Relaxed surfaces of TeAl7Cu24 (Pm-3m)

Miller indices refer to the conventional cell with roughly a = 7.3 Å. A slab's termination, or an adsorbate's site, needn't be the most stable one. Unless it was free, the lattice is the bulk crystal's, which may come from another functional.

A (111) slab (21 Al, 72 Cu and 3 Te atoms), relaxed in r2SCAN with the first 32 atoms held:
96
Lattice="10.3964 0 0 5.1982 9.0036 0 0 0 24.9466" pbc="T T F"
Al 2.599 1.501 11.443
Al 7.797 1.501 11.443
Cu 10.396 1.549 11.374
Cu 9.101 3.759 11.443
Cu 11.692 3.759 11.443
Al 5.198 6.002 11.443
Cu 7.805 6.002 11.443
Al 10.396 6.002 11.443
Cu 12.987 6.002 11.443
Cu 6.54 8.229 11.374
Cu 9.101 8.246 11.443
Cu 11.692 8.246 11.443
Cu 14.253 8.229 11.374
Cu 5.198 1.452 11.513
Cu 3.856 3.776 11.513
Cu 6.54 3.776 11.513
Te 0 0 13.566
Cu 2.684 0 13.566
Al 5.198 0 13.566
Cu 7.713 0 13.566
Cu 1.342 2.324 13.566
Cu 3.903 2.253 13.572
Cu 6.494 2.253 13.572
Cu 9.055 2.324 13.566
Al 2.599 4.502 13.566
Cu 5.198 4.497 13.572
Al 7.797 4.502 13.566
Cu 10.396 4.506 13.559
Cu 3.856 6.679 13.566
Cu 6.54 6.679 13.566
Cu 9.101 6.75 13.559
Cu 11.692 6.75 13.559
Al 0 0 7.143
Cu 3.821 2.206 7.074
Cu 6.575 2.206 7.074
Al 7.818 4.514 7.078
Al 12.975 4.514 7.078
Cu 5.198 4.591 7.074
Al 10.396 8.98 7.078
Cu 9.107 2.249 7.244
Cu 11.686 2.249 7.244
Cu 6.501 6.762 7.244
Cu 14.292 6.762 7.244
Cu 7.791 8.996 7.244
Cu 13.002 8.996 7.244
Cu 10.396 4.52 7.252
Cu 9.113 6.743 7.252
Cu 11.68 6.743 7.252
Te 5.198 3.001 9.242
Cu 1.293 0.746 9.341
Cu 3.862 0.678 9.331
Cu 6.534 0.678 9.331
Cu 9.104 0.746 9.341
Cu 2.519 3.006 9.331
Cu 7.878 3.006 9.331
Al 10.396 3.014 9.296
Cu 3.855 5.319 9.331
Cu 6.542 5.319 9.331
Cu 9.098 5.253 9.343
Cu 11.695 5.253 9.343
Cu 5.198 7.511 9.341
Al 7.808 7.497 9.296
Cu 10.396 7.502 9.343
Al 12.985 7.497 9.296
Cu 3.909 0.745 15.67
Cu 6.488 0.745 15.67
Cu 1.362 0.786 15.72
Cu 9.035 0.786 15.72
Cu 2.599 3.013 15.67
Al 5.198 3.001 15.679
Cu 7.797 3.013 15.67
Al 10.396 3.018 15.695
Cu 3.889 5.246 15.67
Cu 6.508 5.246 15.67
Cu 9.112 5.261 15.664
Cu 11.68 5.261 15.664
Cu 5.198 7.431 15.72
Al 7.812 7.495 15.695
Cu 10.396 7.485 15.664
Al 12.981 7.495 15.695
Cu 5.198 1.504 17.733
Cu 10.396 1.496 17.729
Cu 3.902 3.75 17.733
Cu 6.494 3.75 17.733
Cu 9.078 3.747 17.745
Cu 11.714 3.747 17.745
Cu 7.784 5.989 17.745
Cu 13.009 5.989 17.745
Cu 6.494 8.256 17.729
Cu 9.102 8.272 17.745
Cu 11.691 8.272 17.745
Cu 14.299 8.256 17.729
Al 2.604 1.503 17.87
Al 7.793 1.503 17.87
Al 5.198 5.997 17.87
Te 10.396 6.002 18.69

A (100) slab (14 Al, 48 Cu and 2 Te atoms), relaxed in r2SCAN with the first 32 atoms held:
64
Lattice="7.3514 0 0 0 7.3514 0 0 0 27.1192" pbc="T T F"
Cu 1.898 0 10.74
Cu 5.454 0 10.74
Cu 0 1.898 10.74
Cu 0 5.454 10.74
Cu 3.676 1.844 10.794
Cu 1.844 3.676 10.794
Cu 5.508 3.676 10.794
Cu 3.676 5.508 10.794
Te 0 0 12.638
Al 3.676 0 12.638
Cu 1.898 1.898 12.638
Cu 5.454 1.898 12.638
Al 0 3.676 12.638
Al 3.676 3.676 12.638
Cu 1.898 5.454 12.638
Cu 5.454 5.454 12.638
Cu 1.898 0 14.535
Cu 5.454 0 14.535
Cu 3.676 1.844 14.481
Cu 0 1.898 14.535
Cu 1.844 3.676 14.481
Cu 5.508 3.676 14.481
Cu 0 5.454 14.535
Cu 3.676 5.508 14.481
Al 0 0 16.313
Al 3.676 0 16.313
Cu 1.844 1.844 16.313
Cu 5.508 1.844 16.313
Al 0 3.676 16.313
Al 3.676 3.676 16.313
Cu 1.844 5.508 16.313
Cu 5.508 5.508 16.313
Cu 1.844 0 7.278
Cu 5.508 0 7.278
Cu 0 1.844 7.278
Cu 3.676 1.846 7.289
Cu 1.846 3.676 7.289
Cu 5.506 3.676 7.289
Cu 0 5.508 7.278
Cu 3.676 5.506 7.289
Al 0 0 8.937
Al 3.676 0 8.955
Cu 1.841 1.841 9.006
Cu 5.51 1.841 9.006
Al 0 3.676 8.955
Al 3.676 3.676 8.991
Cu 1.841 5.51 9.006
Cu 5.51 5.51 9.006
Cu 1.81 0 18.105
Cu 5.541 0 18.105
Cu 0 1.81 18.105
Cu 3.676 1.835 18.09
Cu 1.835 3.676 18.09
Cu 5.517 3.676 18.09
Cu 0 5.541 18.105
Cu 3.676 5.517 18.09
Al 3.676 0 19.834
Cu 1.875 1.875 19.817
Cu 5.476 1.875 19.817
Al 0 3.676 19.834
Cu 1.875 5.476 19.817
Cu 5.476 5.476 19.817
Al 3.676 3.676 19.877
Te 0 0 20.532

A (211) slab (28 Al, 96 Cu and 4 Te atoms), relaxed in r2SCAN with the first 40 atoms held:
128
Lattice="10.3964 0 0 0 12.733 0 0 0 26.2554" pbc="T T F"
Cu 1.295 2.122 11.636
Cu 9.101 2.122 11.636
Cu 1.342 8.489 11.556
Cu 3.903 8.482 11.627
Cu 6.494 8.482 11.627
Cu 9.055 8.489 11.556
Cu 3.856 2.191 11.654
Cu 6.54 2.191 11.654
Cu 0 10.68 12.331
Cu 0 4.238 12.384
Al 2.599 4.244 12.38
Al 7.797 4.244 12.38
Cu 5.198 4.251 12.375
Cu 5.198 10.542 12.429
Al 2.599 10.611 12.38
Al 7.797 10.611 12.38
Cu 1.295 0.007 13.132
Cu 9.101 0.007 13.132
Cu 1.342 6.297 13.106
Cu 9.055 6.297 13.106
Cu 3.903 6.366 13.123
Cu 6.494 6.366 13.123
Cu 3.856 0 13.203
Cu 6.54 0 13.203
Al 0 2.122 13.88
Cu 2.591 2.122 13.88
Al 5.198 2.122 13.88
Cu 7.805 2.122 13.88
Te 0 8.489 13.88
Cu 2.684 8.489 13.88
Al 5.198 8.489 13.88
Cu 7.713 8.489 13.88
Cu 1.295 4.238 14.628
Cu 3.856 4.244 14.557
Cu 6.54 4.244 14.557
Cu 9.101 4.238 14.628
Cu 3.903 10.611 14.638
Cu 6.494 10.611 14.638
Cu 1.342 10.68 14.655
Cu 9.055 10.68 14.655
Cu 3.907 8.687 7.341
Cu 6.489 8.687 7.341
Cu 1.288 8.696 7.354
Cu 9.108 8.696 7.354
Te 0 4.232 7.527
Al 5.198 10.764 7.762
Al 0 10.766 7.865
Al 5.198 4.501 7.993
Cu 2.595 10.722 7.962
Cu 7.801 10.722 7.962
Cu 2.659 4.462 8.082
Cu 7.738 4.462 8.082
Cu 3.847 0.073 8.491
Cu 6.549 0.073 8.491
Cu 1.28 6.465 8.601
Cu 3.895 6.51 8.605
Cu 6.501 6.51 8.605
Cu 9.116 6.465 8.601
Cu 1.302 0.038 8.691
Cu 9.095 0.038 8.691
Cu 5.198 2.25 9.145
Al 2.605 2.136 9.295
Al 7.791 2.136 9.295
Cu 0 2.159 9.339
Al 2.59 8.502 9.406
Al 7.807 8.502 9.406
Cu 0 8.514 9.456
Cu 5.198 8.524 9.459
Cu 1.277 4.23 10.148
Cu 9.12 4.23 10.148
Cu 3.872 10.573 10.128
Cu 6.524 10.573 10.128
Cu 3.891 4.224 10.162
Cu 6.506 4.224 10.162
Cu 1.294 10.627 10.166
Cu 9.103 10.627 10.166
Te 5.198 0.072 10.817
Al 5.198 6.353 10.84
Cu 2.529 0.007 10.907
Cu 7.868 0.007 10.907
Al 0 0.052 10.858
Cu 2.594 6.345 10.858
Cu 7.803 6.345 10.858
Al 0 6.354 10.867
Cu 5.198 6.296 15.317
Cu 0 0.036 15.449
Cu 0 6.251 15.406
Al 2.632 6.294 15.389
Al 7.764 6.294 15.389
Cu 5.198 12.729 15.417
Al 2.59 0.011 15.464
Al 7.807 0.011 15.464
Cu 3.909 2.136 16.025
Cu 6.488 2.136 16.025
Cu 1.306 2.172 16.061
Cu 9.09 2.172 16.061
Cu 3.91 8.393 16.102
Cu 6.486 8.393 16.102
Cu 1.365 8.441 16.168
Cu 9.031 8.441 16.168
Al 0 10.547 16.845
Cu 2.613 10.546 16.798
Al 5.198 10.507 16.808
Cu 7.784 10.546 16.798
Cu 2.648 4.163 16.912
Cu 7.748 4.163 16.912
Al 0 4.182 17.017
Cu 1.306 6.271 17.548
Cu 9.091 6.271 17.548
Cu 3.903 6.262 17.554
Cu 6.493 6.262 17.554
Cu 1.297 12.51 17.741
Cu 3.916 12.541 17.678
Cu 6.481 12.541 17.678
Cu 9.099 12.51 17.741
Cu 0 1.827 18.101
Cu 5.198 1.867 18.115
Al 2.591 1.824 18.167
Al 7.806 1.824 18.167
Cu 0 8.291 18.274
Cu 5.198 8.314 18.286
Al 2.616 8.259 18.422
Al 7.781 8.259 18.422
Te 5.198 4.345 18.705
Cu 1.306 10.304 18.908
Cu 3.898 10.336 18.893
Cu 6.498 10.336 18.893
Cu 9.091 10.304 18.908
